Relaxed structures from a DFT study of B on Ga's site at the antiphase boundary on (110) in GaP (F-43m); after sliding sideways from the ideal structure

They can include metastable forms, forms that only their symmetry keeps from distorting, and reference structures, such as a clean host or a free molecule. Many lattices were held, and may come from another functional. Learned potentials proposed many of the starting structures, and made any amorphous part.

A periodic cell with the fault and a point defect at one site (1 B, 107 Ga and 108 P atoms), relaxed in r2SCAN:
216
Lattice="0 10.9329 0 -11.5961 0 0 0 0 34.8195" pbc="T T T"
P -7.73 4.306 0.945
P -3.865 4.306 0.945
P 0 4.308 0.949
P -7.731 9.773 0.946
P -3.864 9.773 0.946
P 0.001 9.773 0.945
Ga -9.663 2.94 0.963
Ga -5.798 2.939 0.962
Ga -1.932 2.94 0.963
Ga -9.663 8.405 0.963
Ga -5.798 8.407 0.962
Ga -1.932 8.405 0.963
Ga -7.732 0.206 2.873
Ga -3.865 0.206 2.873
Ga 0 0.206 2.872
P -9.665 1.576 2.913
P -5.799 1.573 2.912
P -1.933 1.575 2.913
Ga -7.731 5.674 2.871
Ga -3.866 5.674 2.871
Ga 0 5.673 2.88
P -9.664 7.041 2.913
P -5.799 7.043 2.911
P -1.933 7.041 2.913
P -7.732 4.318 4.797
P -3.867 4.318 4.797
P -0.001 4.32 4.812
P -7.734 9.785 4.801
P -3.865 9.785 4.801
P -0.001 9.785 4.799
Ga -9.665 2.959 4.853
Ga -5.799 2.957 4.851
Ga -1.934 2.959 4.853
Ga -9.665 8.422 4.855
Ga -5.799 8.425 4.852
Ga -1.934 8.422 4.854
Ga -7.735 0.089 6.816
Ga -3.865 0.089 6.816
Ga -0.002 0.09 6.814
P -9.667 1.511 6.778
P -5.8 1.505 6.775
P -1.934 1.511 6.778
Ga -7.731 5.551 6.813
Ga -3.87 5.551 6.813
Ga -0.002 5.551 6.836
P -9.666 6.969 6.779
P -5.8 6.974 6.775
P -1.935 6.969 6.779
P -9.665 2.593 8.708
P -5.801 2.581 8.707
P -1.936 2.593 8.708
Ga -7.728 4.009 8.664
Ga -3.873 4.009 8.664
Ga -0.003 4.015 8.703
P -9.668 8.055 8.705
P -5.801 8.064 8.7
P -1.933 8.055 8.705
Ga -7.738 9.476 8.665
Ga -3.864 9.477 8.665
Ga -0.003 9.476 8.659
Ga -9.669 1.136 10.622
Ga -5.801 1.122 10.629
Ga -1.933 1.136 10.623
Ga -9.67 6.608 10.633
Ga -5.801 6.628 10.631
Ga -1.932 6.609 10.633
P -0.003 5.247 10.734
P -7.73 5.258 10.673
P -3.872 5.259 10.673
P -7.744 10.7 10.686
P -3.858 10.7 10.687
P -0.003 10.704 10.676
P -9.668 2.531 12.55
P -5.801 2.526 12.549
P -1.935 2.532 12.55
Ga -7.733 3.894 12.588
Ga -3.87 3.894 12.588
P -9.687 7.955 12.595
P -5.801 8.024 12.572
P -1.915 7.955 12.595
Ga -0.003 9.348 12.601
Ga -7.765 9.363 12.63
Ga -3.837 9.364 12.631
Ga -0.003 3.887 12.677
Ga -9.715 1.227 14.529
Ga -5.801 1.169 14.5
Ga -1.886 1.228 14.529
P -7.729 5.263 14.508
P -3.872 5.263 14.508
Ga -9.703 6.561 14.544
Ga -5.8 6.637 14.497
Ga -1.897 6.561 14.544
P -0.002 10.734 14.51
P -7.766 10.779 14.533
P -3.835 10.78 14.533
P -0.002 5.09 14.746
P -5.8 2.547 16.426
P -9.896 2.702 16.426
P -1.703 2.703 16.427
Ga -7.789 3.901 16.426
Ga -3.81 3.902 16.426
B -0.001 3.901 16.426
P -9.666 7.994 16.427
P -5.8 8.016 16.426
P -1.934 7.995 16.427
Ga -7.74 9.376 16.426
Ga -3.86 9.377 16.426
Ga -0.002 9.361 16.427
P -0.001 5.088 18.106
Ga -9.714 1.226 18.324
Ga -1.884 1.226 18.324
P -7.727 5.262 18.344
P -3.87 5.262 18.345
Ga -9.702 6.559 18.308
Ga -1.896 6.56 18.308
P -0.001 10.733 18.344
P -7.765 10.778 18.319
P -3.833 10.778 18.319
Ga -5.799 1.167 18.352
Ga -5.799 6.636 18.356
Ga 0 3.885 20.176
Ga -7.762 9.361 20.222
Ga -3.834 9.361 20.222
P -9.665 2.529 20.303
P -5.798 2.523 20.304
P -1.931 2.529 20.303
Ga -7.73 3.891 20.264
Ga -3.866 3.892 20.264
P -9.683 7.953 20.258
P -5.798 8.021 20.28
P -1.912 7.953 20.258
Ga 0 9.345 20.253
P 0.001 5.243 22.118
Ga -9.665 1.133 22.231
Ga -5.797 1.118 22.223
Ga -1.929 1.133 22.23
P -7.726 5.255 22.18
P -3.868 5.255 22.18
Ga -9.666 6.605 22.219
Ga -5.797 6.625 22.221
Ga -1.928 6.605 22.219
P -7.74 10.696 22.166
P -3.854 10.697 22.166
P 0.001 10.702 22.177
P -9.66 2.589 24.145
P -5.796 2.577 24.145
P -1.932 2.59 24.145
Ga -11.594 4.012 24.149
P -9.664 8.052 24.147
P -1.929 8.052 24.147
Ga -7.723 4.005 24.188
Ga -3.869 4.006 24.188
P -5.796 8.06 24.153
Ga -11.594 9.472 24.194
Ga -7.733 9.473 24.187
Ga -3.859 9.473 24.187
Ga -11.594 0.086 26.039
Ga -7.731 0.085 26.036
Ga -3.86 0.085 26.036
Ga -11.594 5.548 26.016
Ga -7.726 5.547 26.039
Ga -3.865 5.547 26.039
P -9.662 1.508 26.075
P -5.796 1.501 26.077
P -1.929 1.508 26.075
P -9.661 6.965 26.073
P -5.796 6.97 26.077
P -1.93 6.966 26.073
Ga -9.661 2.955 28
Ga -5.795 2.953 28.001
Ga -1.929 2.955 28
P -11.593 4.317 28.041
Ga -9.661 8.418 27.998
Ga -5.795 8.421 28
Ga -1.929 8.419 27.998
P -7.727 4.315 28.056
P -3.863 4.315 28.056
P -11.593 9.781 28.053
P -7.729 9.781 28.052
P -3.861 9.781 28.052
P -9.661 1.573 29.94
P -5.795 1.571 29.941
P -1.929 1.573 29.94
P -9.661 7.039 29.94
P -5.795 7.04 29.941
P -1.93 7.039 29.94
Ga -11.593 0.204 29.98
Ga -7.729 0.204 29.979
Ga -3.862 0.204 29.979
Ga -11.594 5.67 29.972
Ga -7.728 5.671 29.981
Ga -3.863 5.671 29.981
Ga -9.662 2.939 31.889
Ga -5.796 2.938 31.89
Ga -1.93 2.939 31.889
P -11.594 4.306 31.903
P -7.728 4.305 31.907
P -3.863 4.305 31.907
Ga -9.662 8.404 31.889
Ga -5.796 8.406 31.89
Ga -1.93 8.404 31.889
P -11.594 9.772 31.907
P -7.729 9.772 31.907
P -3.863 9.772 31.907
Ga -11.595 0.206 33.836
Ga -7.73 0.205 33.836
Ga -3.863 0.205 33.836
P -9.663 1.575 33.836
P -5.797 1.574 33.836
P -1.931 1.575 33.836
Ga -11.595 5.671 33.836
Ga -7.729 5.671 33.836
Ga -3.864 5.671 33.836
P -9.662 7.04 33.836
P -5.797 7.041 33.836
P -1.931 7.04 33.836
